Relaxed surfaces of Hf3ZnN (Cmcm)

Miller indices refer to the conventional cell with roughly a = 3.3 Å, b = 11.2 Å, c = 8.7 Å. A slab's termination, or an adsorbate's site, needn't be the most stable one. Unless it was free, the lattice is the bulk crystal's, which may come from another functional.

A (130) slab (18 Hf, 6 N and 6 Zn atoms), relaxed in r2SCAN:
30
Lattice="7.4967 0 0 0 8.7623 0 0 0 21.1463" pbc="T T F"
Zn 2.086 6.572 7.461
Hf 7.397 4.733 7.852
Hf 4.884 6.572 7.945
Hf 7.397 8.411 7.852
N 5.324 0.026 8.127
N 5.324 4.355 8.127
Zn 1.009 2.191 8.273
Hf 3.221 0.456 8.465
Hf 3.221 3.925 8.465
Hf 5.752 2.191 8.716
Zn 7.444 6.572 9.783
Hf 2.685 6.572 10.132
Hf 5.316 4.852 10.47
Hf 5.316 8.292 10.47
N 3.101 0 10.573
N 3.101 4.381 10.573
Hf 0.885 0.47 10.677
Hf 0.885 3.911 10.677
Hf 3.516 2.191 11.014
Zn 6.254 2.191 11.363
Hf 0.449 6.572 12.43
Hf 2.98 4.837 12.681
Hf 2.98 8.306 12.681
Zn 5.193 6.572 12.874
N 0.877 4.408 13.019
N 0.877 8.736 13.019
Hf 1.318 2.191 13.202
Hf 6.301 0.352 13.294
Hf 6.301 4.03 13.294
Zn 4.115 2.191 13.686

A (130) slab with H added as an adsorbate (1 H, 18 Hf, 6 N and 6 Zn atoms), relaxed in r2SCAN with the first 16 atoms held:
31
Lattice="7.4967 0 0 0 8.7623 0 0 0 21.1463" pbc="T T F"
Zn 2.086 6.572 6.211
Hf 7.397 4.733 6.602
Hf 7.397 8.411 6.602
Hf 4.884 6.572 6.695
N 5.324 0.026 6.877
N 5.324 4.355 6.877
Zn 1.009 2.191 7.023
Hf 3.221 0.456 7.215
Hf 3.221 3.925 7.215
Hf 5.752 2.191 7.466
Zn 7.444 6.572 8.533
Hf 2.685 6.572 8.882
Hf 5.316 4.852 9.22
Hf 5.316 8.292 9.22
N 3.101 0 9.323
N 3.101 4.381 9.323
Hf 0.891 0.468 9.429
Hf 0.892 3.913 9.428
Hf 3.518 2.191 9.751
Zn 6.246 2.191 10.116
Hf 0.489 6.572 11.21
Hf 2.977 4.86 11.44
Hf 2.977 8.284 11.44
Zn 5.239 6.572 11.591
N 0.859 0.009 11.755
N 0.858 4.373 11.755
Hf 1.322 2.191 11.945
Hf 6.287 0.339 12.034
Hf 6.286 4.043 12.036
H 2.235 6.572 12.334
Zn 4.127 2.19 12.406

A (130) slab with H added as an adsorbate (1 H, 18 Hf, 6 N and 6 Zn atoms), relaxed in r2SCAN with the first 16 atoms held:
31
Lattice="7.4967 0 0 0 8.7623 0 0 0 21.1463" pbc="T T F"
Zn 2.086 6.572 6.211
Hf 7.397 4.733 6.602
Hf 7.397 8.411 6.602
Hf 4.884 6.572 6.695
N 5.324 0.026 6.877
N 5.324 4.355 6.877
Zn 1.009 2.191 7.023
Hf 3.221 0.456 7.215
Hf 3.221 3.925 7.215
Hf 5.752 2.191 7.466
Zn 7.444 6.572 8.533
Hf 2.685 6.572 8.882
Hf 5.316 4.852 9.22
Hf 5.316 8.292 9.22
N 3.101 0 9.323
N 3.101 4.381 9.323
Hf 0.885 0.466 9.419
Hf 0.885 3.915 9.419
Hf 3.522 2.191 9.75
Zn 6.255 2.19 10.084
Hf 0.419 6.572 11.2
Hf 2.983 4.819 11.438
Hf 2.983 8.324 11.438
Zn 5.182 6.572 11.625
N 0.879 4.415 11.758
N 0.879 8.729 11.759
Hf 1.318 2.191 11.931
Hf 6.303 0.411 12.062
Hf 6.302 3.97 12.062
Zn 4.078 2.188 12.381
H 7.09 2.191 13.02

A (130) slab with H added as an adsorbate (1 H, 18 Hf, 6 N and 6 Zn atoms), relaxed in r2SCAN with the first 16 atoms held:
31
Lattice="7.4967 0 0 0 8.7623 0 0 0 21.1463" pbc="T T F"
Zn 2.086 6.572 6.211
Hf 7.397 4.733 6.602
Hf 7.397 8.411 6.602
Hf 4.884 6.572 6.695
N 5.324 0.026 6.877
N 5.324 4.355 6.877
Zn 1.009 2.191 7.023
Hf 3.221 0.456 7.215
Hf 3.221 3.925 7.215
Hf 5.752 2.191 7.466
Zn 7.444 6.572 8.533
Hf 2.685 6.572 8.882
Hf 5.316 4.852 9.22
Hf 5.316 8.292 9.22
N 3.101 0 9.323
N 3.101 4.381 9.323
Hf 0.886 0.474 9.423
Hf 0.886 3.907 9.423
Hf 3.521 2.191 9.755
Zn 6.251 2.191 10.149
Hf 0.448 6.572 11.151
Hf 2.963 4.838 11.427
Hf 2.963 8.305 11.427
Zn 5.09 6.572 11.588
N 0.88 4.403 11.768
N 0.88 8.741 11.768
Hf 1.3 2.191 11.95
Hf 6.307 0.308 12.069
Hf 6.307 4.073 12.069
Zn 4.139 2.191 12.413
H 6.558 6.572 12.62

A (130) slab with N added as an adsorbate (18 Hf, 7 N and 6 Zn atoms), relaxed in r2SCAN with the first 16 atoms held:
31
Lattice="7.4967 0 0 0 8.7623 0 0 0 21.1463" pbc="T T F"
Zn 2.086 6.572 6.211
Hf 7.397 4.733 6.602
Hf 7.397 8.411 6.602
Hf 4.884 6.572 6.695
N 5.324 0.026 6.877
N 5.324 4.355 6.877
Zn 1.009 2.191 7.023
Hf 3.221 0.456 7.215
Hf 3.221 3.925 7.215
Hf 5.752 2.191 7.466
Zn 7.444 6.572 8.533
Hf 2.685 6.572 8.882
Hf 5.316 4.852 9.22
Hf 5.316 8.292 9.22
N 3.101 0 9.323
N 3.101 4.381 9.323
Hf 0.898 0.472 9.429
Hf 0.898 3.909 9.429
Hf 3.557 2.191 9.715
Zn 6.278 2.191 10.064
Hf 0.442 6.572 11.163
Hf 2.973 4.818 11.445
Hf 2.973 8.325 11.445
Zn 5.134 6.572 11.6
N 0.873 4.439 11.755
N 0.873 8.704 11.755
Hf 1.161 2.191 12.02
Hf 6.318 0.298 12.129
Hf 6.318 4.084 12.129
Zn 3.944 2.191 12.427
N 6.671 2.191 12.812

A (130) slab (30 Hf, 10 N and 10 Zn atoms), relaxed in r2SCAN:
50
Lattice="7.4967 0 0 0 8.7623 0 0 0 26.1077" pbc="T T F"
Zn 2.071 6.572 7.48
Hf 7.4 4.789 7.922
Hf 4.821 6.572 7.893
Hf 7.4 8.355 7.922
N 5.306 0.009 8.079
N 5.306 4.372 8.079
Hf 3.173 0.451 8.423
Zn 0.96 2.191 8.404
Hf 3.173 3.93 8.423
Hf 5.691 2.191 8.625
Zn 7.474 6.572 9.961
Hf 2.758 6.572 10.152
Hf 5.309 4.812 10.359
Hf 5.309 8.332 10.359
N 3.096 0.011 10.58
N 3.096 4.37 10.58
Hf 0.913 0.449 10.766
Hf 0.913 3.932 10.766
Hf 3.571 2.191 10.904
Zn 6.276 2.191 11.273
Zn 5.2 6.572 12.519
Hf 3.059 4.767 12.734
Hf 0.498 6.572 12.694
Hf 3.059 8.376 12.734
N 0.903 0 13.054
N 0.903 4.381 13.054
Hf 6.243 0.386 13.374
Hf 1.307 2.191 13.413
Hf 6.243 3.995 13.374
Zn 4.103 2.191 13.589
Zn 3.026 6.572 14.835
Hf 5.731 6.572 15.204
Hf 0.893 4.83 15.341
Hf 0.893 8.314 15.341
N 6.206 4.392 15.527
N 6.206 8.752 15.527
Hf 3.994 0.431 15.749
Hf 3.994 3.951 15.749
Hf 6.544 2.191 15.956
Zn 1.828 2.191 16.147
Hf 3.612 6.572 17.483
Hf 6.13 4.833 17.684
Zn 0.845 6.572 17.704
Hf 6.13 8.311 17.684
N 3.997 4.39 18.028
N 3.997 8.753 18.028
Hf 1.902 0.407 18.186
Hf 4.481 2.191 18.215
Hf 1.902 3.974 18.186
Zn 7.231 2.191 18.628

A (011) slab (18 Hf, 6 N and 6 Zn atoms), relaxed in r2SCAN:
30
Lattice="3.3143 0 0 0 14.2378 0 0 0 24.6929" pbc="T T F"
Hf 0 13.311 7.693
Hf 1.657 10.746 7.79
Hf 0 2.98 8.461
N 1.657 4.366 8.783
Zn 1.657 0.848 8.901
Zn 1.657 8.06 8.86
N 0 11.572 8.983
Hf 0 5.773 9.395
Hf 1.657 12.429 10.21
Hf 0 9.792 10.33
Hf 1.657 3.492 10.958
Hf 0 0.815 11.144
Hf 1.657 7.447 11.708
Zn 0 5.266 12.236
N 1.657 1.726 12.346
N 0 8.845 12.346
Zn 0 12.424 12.457
Hf 1.657 10.243 12.984
Hf 0 2.637 13.549
Hf 1.657 14.198 13.734
Hf 0 7.898 14.363
Hf 1.657 5.261 14.483
Hf 0 11.917 15.298
N 0 6.119 15.71
Zn 1.657 2.604 15.792
Zn 1.657 9.63 15.833
N 1.657 13.324 15.91
Hf 0 0.473 16.232
Hf 1.657 6.945 16.903
Hf 0 4.379 17

A (112) slab (48 Hf, 16 N and 16 Zn atoms), relaxed in r2SCAN:
80
Lattice="10.9872 0 0 -1.9996 11.5292 0 0 0 25.2912" pbc="T T F"
N 5.49 0.344 7.89
N 8.912 11.519 7.952
Zn 0.738 8.698 8.15
Zn 1.679 3.262 8.152
Hf 4.064 1.712 8.25
Hf 3.106 7.388 8.323
Hf 7.249 0.899 8.687
Hf 10.338 1.747 8.753
Hf 6.24 6.594 8.811
Hf 9.247 7.481 8.753
Hf -0.283 11.216 8.82
Hf 7.628 10.299 8.946
Hf 8.631 4.572 8.981
Hf 0.638 5.633 9.016
Hf 2.809 10.484 9.232
Zn 6.188 3.387 9.334
Hf 3.775 4.74 9.423
Zn 5.219 9.063 9.355
N 3.502 0.609 10.008
N 9.04 0.565 10.071
N 7.988 6.341 10.138
N 2.48 6.413 10.098
Hf 2.13 2.24 10.713
Zn -0.251 3.702 10.748
Zn -1.253 9.44 10.699
Hf 1.145 8.046 10.807
Hf 5.264 1.488 11.219
Hf 8.321 2.359 11.224
Hf 4.286 7.197 11.221
Hf 7.324 8.119 11.292
Hf 5.648 10.967 11.427
Hf 6.659 5.192 11.487
Hf 9.759 6.146 11.488
Hf 10.729 0.347 11.562
Hf 1.826 5.351 11.911
Hf 0.844 11.089 11.87
Zn 4.219 3.922 12.035
Zn 3.26 9.674 11.955
N 1.512 1.196 12.603
N 6.99 1.213 12.607
N 0.477 6.992 12.688
N 5.986 6.976 12.684
Zn 8.757 4.267 13.256
Zn 7.717 10.044 13.336
Hf 0.163 2.837 13.38
Hf -0.855 8.628 13.422
Hf 2.248 7.841 13.729
Hf 3.218 2.043 13.803
Hf 6.317 2.996 13.805
Hf 5.328 8.751 13.864
Hf 5.652 0.069 13.999
Hf 8.69 0.992 14.07
Hf 4.655 5.83 14.067
Hf 7.712 6.7 14.072
Hf 0.844 0.143 14.484
Zn 2.241 4.487 14.543
Hf -0.141 5.948 14.578
Zn 1.243 10.278 14.593
N 4.989 1.847 15.153
N 10.497 1.775 15.193
N 3.937 7.623 15.22
N 9.474 7.579 15.283
Hf 9.201 3.448 15.868
Zn 5.757 10.654 15.936
Zn 6.788 4.801 15.957
Hf 8.168 9.233 16.06
Hf 1.351 2.556 16.275
Hf 4.345 3.616 16.311
Hf 3.348 9.418 16.345
Hf 3.73 0.708 16.538
Hf 6.736 1.595 16.481
Hf 2.638 6.442 16.538
Hf 0.273 8.502 16.471
Hf 5.727 7.29 16.605
Hf 9.87 0.8 16.969
Hf 8.912 6.476 17.041
Zn 0.31 4.926 17.139
Zn -0.748 11.02 17.142
N 2.065 8.199 17.339
N 7.487 7.844 17.401

A (001) slab (12 Hf, 4 N and 4 Zn atoms), relaxed in r2SCAN with the first 10 atoms held:
20
Lattice="3.3143 0 0 1.6572 5.6111 0 0 0 30.7444" pbc="T T F"
Hf 1.657 1.444 11.881
N 0 0 12.291
Hf 3.314 4.167 12.702
Hf 3.314 0.542 14.482
Zn 1.657 2.764 14.482
Hf 3.314 4.167 16.262
N 0 0 16.673
Hf 1.657 1.444 17.083
Zn 3.314 2.847 18.863
Hf 1.657 5.069 18.863
Hf 3.314 4.076 7.591
N 1.657 5.508 7.821
Hf 1.657 1.352 8.275
Zn 3.314 2.783 10.059
Hf 1.657 5.039 10.118
Hf 1.657 1.441 20.646
N 1.657 5.607 21.014
Hf 3.314 4.138 21.475
Hf 3.314 0.43 23.142
Zn 1.657 2.79 23.321

A (132) slab (30 Hf, 10 N and 10 Zn atoms), relaxed in r2SCAN:
50
Lattice="7.4967 0 0 -3.1007 10.0695 0 0 0 25.1682" pbc="T T F"
Zn 3.237 1.675 7.61
Hf 0.506 1.79 7.79
Hf 4.179 8.634 7.955
N 0.011 3.861 8.254
Hf 5.332 3.343 8.393
Hf 2.135 4.312 8.38
N 2.201 8.842 8.471
Zn 4.343 6.003 8.693
Hf 0.083 9.088 8.738
Hf -0.47 5.857 9.094
Hf 5.741 0.596 9.564
Zn 0.966 0.316 9.936
Hf 2.218 7.338 9.967
Hf 3.089 2.072 10.389
N 0.049 7.632 10.392
N 5.272 2.613 10.452
Hf -0.026 3.1 10.474
Hf -2.166 7.814 10.831
Zn 2.126 4.782 11.032
Hf 4.895 4.717 11.162
Hf 0.404 9.347 11.847
Zn 3.185 9.255 11.931
Hf -0.038 6.167 12.147
Hf 5.267 1.877 12.502
N 3.101 1.368 12.584
N 5.299 6.403 12.584
Hf 0.934 0.859 12.666
Hf 3.139 6.638 13.021
Zn -0.084 3.55 13.237
Hf 2.697 3.458 13.321
Hf -1.794 8.088 14.006
Zn 0.975 8.023 14.136
Hf 5.266 4.991 14.337
N 0.93 0.123 14.716
Hf 3.127 9.705 14.694
Hf 3.112 0.663 14.779
N 3.052 5.173 14.776
Zn 5.235 2.419 15.232
Hf 0.883 5.467 15.201
Hf 0.46 2.139 15.604
Hf 3.571 6.948 16.074
Hf 3.018 3.717 16.43
Zn -1.242 6.802 16.475
N 0.9 3.964 16.697
Hf 0.965 8.493 16.788
Hf -2.232 9.462 16.775
N 3.09 8.945 16.914
Hf -1.078 4.171 17.213
Hf 5.696 0.946 17.379
Zn 2.965 1.061 17.559

A (010) slab (18 Hf, 6 N and 6 Zn atoms), relaxed in r2SCAN:
30
Lattice="3.3143 0 0 0 8.7623 0 0 0 31.9168" pbc="T T F"
Zn 0 6.572 7.24
Hf 1.657 4.986 8.975
Hf 1.657 8.158 8.975
Hf 0 2.191 9.76
N 0 4.395 10.34
N 0 8.749 10.34
Hf 0 6.572 11.022
Hf 1.657 0.447 11.769
Hf 1.657 3.934 11.769
Zn 0 2.191 13.212
Zn 1.657 6.572 13.184
Hf 0 4.779 14.514
Hf 0 8.365 14.514
Hf 1.657 2.191 15.432
N 1.657 0 15.958
N 1.657 4.381 15.958
Hf 1.657 6.572 16.484
Hf 0 0.398 17.403
Hf 0 3.983 17.403
Zn 1.657 2.191 18.732
Zn 0 6.572 18.704
Hf 1.657 4.829 20.148
Hf 1.657 8.315 20.148
Hf 0 2.191 20.894
N 0 0.014 21.577
N 0 4.367 21.577
Hf 0 6.572 22.157
Hf 1.657 0.605 22.942
Hf 1.657 3.776 22.942
Zn 0 2.191 24.677

A (113) slab (60 Hf, 20 N and 20 Zn atoms), relaxed in r2SCAN:
100
Lattice="5.8507 0 0 -0.218 25.9007 0 0 0 25.7534" pbc="T T F"
N 5.607 25.674 7.939
Hf 1.326 9.273 8.098
Hf 4.029 22.14 8.144
Hf 2.571 6.377 8.182
Hf 5.289 19.259 8.175
Zn 4.435 8.499 8.424
Zn 1.318 21.325 8.42
Zn 3.173 2.176 8.545
Hf 0.983 12.294 8.642
Zn 0.087 14.982 8.552
Hf 0.706 24.02 8.601
Hf 3.793 11.159 8.652
Hf 3.775 25.269 8.677
N 0.951 5.352 8.808
N 3.668 18.233 8.834
Hf 0.561 1.319 9.116
Hf 4.997 4.247 9.095
Hf 1.875 17.133 9.105
Hf 3.27 14.21 9.245
N 1.924 10.612 9.711
N 4.71 23.571 9.703
Hf 0.355 7.05 10.039
Hf 3.12 19.967 10.055
Hf 1.925 4.114 10.229
Hf 4.672 17.03 10.251
N 0.048 2.996 10.643
Zn 3.717 6.215 10.719
Hf 2.822 8.862 10.721
Zn 5.011 12.705 10.731
N 2.799 15.919 10.666
Zn 0.622 19.127 10.706
Hf 5.595 21.766 10.742
Zn 1.909 25.634 10.745
Hf 0.037 10.074 10.759
Hf 2.827 23.005 10.795
Hf 4.039 1.789 11.107
Hf 0.962 14.75 11.201
Hf 2.425 12.001 11.37
Hf 5.212 24.876 11.489
N 0.945 8.288 11.83
N 3.72 21.205 11.856
Hf 5.348 4.526 12.249
Hf 0.921 1.765 12.329
Hf 2.269 17.47 12.261
Hf 3.72 14.712 12.357
Hf 1.881 6.535 12.812
Hf 4.653 19.452 12.822
N 4.912 0.624 12.877
Zn 2.735 3.866 12.853
Hf 4.952 7.696 12.932
Zn 4.069 10.36 12.868
N 1.878 13.574 12.877
Zn 5.537 16.788 12.885
Hf 1.874 20.613 12.942
Zn 1.02 23.282 12.9
Hf 0.035 12.437 13.397
Hf 2.834 25.383 13.424
Hf 1.486 9.678 13.492
Hf 4.258 22.623 13.504
N 0.035 5.943 13.898
N 2.811 18.861 13.923
Hf 4.394 2.272 14.265
Hf 1.33 15.148 14.384
Hf 2.793 12.398 14.552
Hf 5.567 25.359 14.646
Zn 1.846 1.514 15.008
Hf 0.928 4.144 14.958
Hf 4.01 5.382 15.012
Zn 3.133 8.021 15.048
Zn 4.595 14.443 15.023
Hf 3.718 17.075 14.995
Hf 0.933 18.286 15.032
Zn 0.038 20.933 15.034
N 0.956 11.23 15.087
N 3.707 24.152 15.11
Hf 4.934 10.118 15.503
Hf 1.83 23.034 15.525
Hf 0.635 7.181 15.699
Hf 3.4 20.098 15.715
N 1.831 16.537 16.042
N 4.896 3.577 16.05
Hf 0.485 12.939 16.508
Hf 1.881 10.015 16.648
Hf 3.194 25.829 16.637
Hf 4.609 22.901 16.659
N 0.087 8.915 16.919
N 2.804 21.796 16.946
Hf 5.831 1.879 17.076
Hf 2.772 14.855 17.111
Hf -0.038 15.99 17.101
Hf 3.049 3.129 17.153
Zn 3.668 12.167 17.201
Zn 0.583 24.973 17.208
Zn 2.437 5.823 17.334
Zn 5.17 18.649 17.33
Hf 5.577 5.009 17.61
Hf 4.317 7.889 17.579
Hf 1.184 20.772 17.572
Hf 2.429 17.875 17.656
N 3.999 1.474 17.814

A (131) slab (30 Hf, 10 N and 10 Zn atoms), relaxed in r2SCAN with the first 19 atoms held:
50
Lattice="7.4967 0 0 2.198 9.1067 0 0 0 26.3757" pbc="T T F"
N 5.299 7.755 11.331
Hf 3.119 8.073 11.715
Hf 3.506 0.658 12.274
Hf 5.281 3.336 12.365
Zn 6.268 0.595 12.498
N 3.101 2.864 12.525
Zn 7.43 5.133 12.552
Hf 0.921 2.392 12.685
Hf 2.695 5.07 12.776
Hf 5.281 6.762 13.335
N 3.101 7.079 13.718
Hf 8.417 7.397 14.102
Hf 3.506 9.089 14.661
Hf 3.083 2.66 14.752
N 0.903 2.188 14.912
Zn 5.232 4.457 14.938
Zn 6.268 9.026 14.885
Hf 6.219 1.716 15.072
Hf 7.994 4.394 15.163
Zn 3.224 1.992 7.675
Hf 7.981 2.147 7.71
N 7.487 4.252 7.739
Hf 2.124 4.753 7.737
Zn 4.276 6.529 7.764
Hf 5.321 3.769 8.01
Hf 7.009 6.371 8.142
Hf 2.099 8.084 8.601
N 7.487 8.356 8.986
Hf 5.33 8.769 9.343
Hf 5.738 1.306 9.723
Hf 7.475 3.999 10.061
Zn 0.974 1.233 10.157
Hf 3.109 3.051 10.233
N 5.286 3.527 10.182
Zn 2.134 5.83 10.199
Hf 4.925 5.767 10.359
Hf 7.488 7.433 11.003
Hf 3.1 6.055 15.79
N 8.411 6.42 16.11
Hf 6.215 6.778 16.455
Hf 8.91 8.417 17.012
Hf 0.892 2.035 17.106
N 6.228 1.469 17.346
Zn 4.12 8.447 17.317
Hf 4.11 1.059 17.361
Hf 5.837 3.686 17.378
Zn 3.055 3.739 17.588
Hf 8.301 5.423 18.04
N 6.19 5.57 18.361
Hf 4.238 6.085 18.628

A (010) slab (18 Hf, 6 N and 6 Zn atoms), relaxed in r2SCAN with the first 13 atoms held:
30
Lattice="3.3143 0 0 0 8.7623 0 0 0 30.5137" pbc="T T F"
Zn 1.657 2.191 11.792
Hf 1.657 4.791 13.111
Hf 1.657 8.352 13.111
Hf 0 2.191 14.014
N 0 0 14.555
N 0 4.381 14.555
Hf 0 6.572 15.097
Hf 1.657 0.41 16
Hf 1.657 3.971 16
Zn 1.657 6.572 17.319
Zn 0 2.191 17.403
Hf 0 4.791 18.722
Hf 0 8.352 18.722
Hf 0 4.928 7.594
Hf 0 8.216 7.594
Hf 1.657 2.191 8.341
N 1.657 4.403 8.932
N 1.657 8.74 8.932
Hf 1.657 6.572 9.576
Hf 0 0.436 10.369
Hf 0 3.945 10.369
Zn 0 6.572 11.757
Hf 1.657 2.191 19.55
N 1.657 0.024 20.182
N 1.657 4.357 20.182
Hf 1.657 6.572 20.68
Hf 0 0.512 21.583
Hf 0 3.869 21.583
Zn 0 6.572 22.828
Zn 1.657 2.191 23.195

A (152) slab (36 Hf, 12 N and 12 Zn atoms), relaxed in r2SCAN:
60
Lattice="10.007 0 0 -4.5184 9.5181 0 0 0 24.4393" pbc="T T F"
Zn -3.084 6.532 7.642
Hf 7.874 3.752 7.68
Hf 0.326 1.91 7.771
N -0.017 4.05 7.955
Hf 0.643 9.309 7.975
Hf 4.702 8.383 8.068
N 2.664 8.839 8.135
Zn 2.979 1.558 8.227
Hf 2.083 4.312 8.462
Hf -0.431 6.169 8.524
Zn 4.454 5.81 9.088
Hf 7.638 1.178 9.167
Hf 5.073 2.965 9.248
N 0.031 8.077 9.605
Hf -2.196 8.588 9.572
N 7.252 3.329 9.693
Hf 2.234 7.465 9.711
Zn 0.158 0.707 10.13
Hf 7.036 5.51 10.143
Hf -0.564 3.578 10.179
Hf 2.324 2.286 10.918
Hf 4.816 0.37 10.983
Zn 1.58 5.12 10.976
Hf 5.075 7.781 11.24
N 4.512 2.564 11.343
N -2.748 7.374 11.381
Hf -0.578 6.882 11.483
Zn 7.478 0.004 11.691
Hf 6.703 2.845 11.751
Hf 4.207 4.775 11.778
Hf -0.411 1.593 12.688
Zn -1.185 4.434 12.749
Hf -2.433 9.181 12.661
Hf 2.352 7.075 12.956
N 1.78 1.874 13.097
N 4.522 6.583 13.058
Hf 6.706 6.176 13.2
Hf 3.968 2.152 13.522
Hf 1.476 4.068 13.456
Zn 0.194 8.836 13.464
Hf 6.856 0.86 14.26
Zn 6.135 3.731 14.31
Hf 4.745 8.446 14.296
N 9.047 1.109 14.746
Hf -0.46 6.491 14.729
N 1.743 5.879 14.834
Hf 3.97 5.368 14.868
Hf 1.219 1.473 15.192
Hf -1.345 3.26 15.272
Zn -2.68 8.146 15.352
Hf 2.205 7.787 15.916
Hf 4.21 0.126 15.977
Zn 3.314 2.88 16.212
N -0.89 5.117 16.304
Hf 7.079 5.573 16.372
N 6.309 0.388 16.484
Hf 1.131 4.647 16.465
Hf 5.966 2.528 16.668
Hf 8.425 0.686 16.759
Zn 4.858 7.424 16.797

A (112) slab (24 Hf, 8 N and 8 Zn atoms), relaxed in r2SCAN with the first 16 atoms held:
40
Lattice="5.8507 0 0 1.8775 10.8256 0 0 0 24.6576" pbc="T T F"
Hf 4.392 3.543 10.601
Hf 3.996 6.731 10.635
Hf 6.766 5.587 10.816
Hf 6.37 8.775 10.85
Hf 5.828 0.838 11.298
Zn 1.792 2.979 11.378
N 4.912 5.226 12.012
N 5.851 10.639 12.012
Zn 2.181 7.472 12.646
Hf 3.996 9.613 12.726
Hf 3.454 1.676 13.174
Hf 3.057 4.865 13.208
Hf 5.828 3.72 13.389
Hf 5.431 6.909 13.423
Hf 6.766 9.797 13.87
Zn 0.853 1.112 13.951
Zn 2.169 0.286 7.516
Hf 3.94 2.42 7.713
Hf 4.972 8.518 8.117
Hf 5.343 5.382 8.16
Hf 1.905 7.418 8.348
Hf 7.244 10.561 8.357
Zn 2.678 4.82 8.678
Hf 0.898 2.638 8.771
N 4.881 1.643 9.463
N 5.874 7.083 9.48
Zn 3.134 9.335 10.069
Hf 3.031 0.645 10.169
N 3.952 3.336 14.591
N 4.919 8.76 14.616
Zn 1.287 5.672 15.227
Hf 3.089 7.739 15.379
Hf 2.088 3.073 15.767
Hf 4.416 10.702 15.798
Hf 4.889 1.889 15.953
Hf 4.581 5.033 15.97
Hf 5.88 8.017 16.404
Zn 1.835 10.102 16.41
N 3.063 1.6 16.738
N 4.301 6.853 16.777

A (110) slab (24 Hf, 8 N and 8 Zn atoms), relaxed in r2SCAN:
40
Lattice="5.8507 0 0 0 8.7623 0 0 0 26.8963" pbc="T T F"
Hf 0.845 4.802 7.686
Hf 0.845 8.342 7.686
Zn 2.034 2.191 7.804
Hf 4.379 6.572 8.607
N 4.964 4.411 8.706
N 4.964 8.732 8.706
Hf 5.376 2.191 8.928
Zn 1.815 6.572 9.412
Hf 3.044 0.415 9.801
Hf 3.044 3.966 9.801
Hf 5.841 4.817 10.737
Hf 5.841 8.327 10.737
Zn 1.239 2.191 11.078
Hf 3.435 6.572 11.652
Hf 4.468 2.191 11.928
N 3.959 4.389 11.855
N 3.959 8.755 11.855
Zn 0.872 6.572 12.752
Hf 2.119 0.399 13.051
Hf 2.119 3.983 13.051
Hf 4.888 4.78 13.845
Hf 4.888 8.364 13.845
Zn 0.285 2.191 14.145
N 3.049 0.007 15.042
N 3.049 4.374 15.042
Hf 2.54 6.572 14.968
Hf 3.573 2.191 15.244
Zn 5.768 6.572 15.818
Hf 1.166 0.436 16.159
Hf 1.166 3.946 16.159
Hf 3.963 4.797 17.095
Hf 3.963 8.347 17.095
Zn 5.193 2.191 17.484
Hf 1.632 6.572 17.968
N 2.044 0.03 18.19
N 2.044 4.351 18.19
Hf 2.628 2.191 18.289
Zn 4.973 6.572 19.092
Hf 0.311 0.421 19.211
Hf 0.311 3.96 19.211
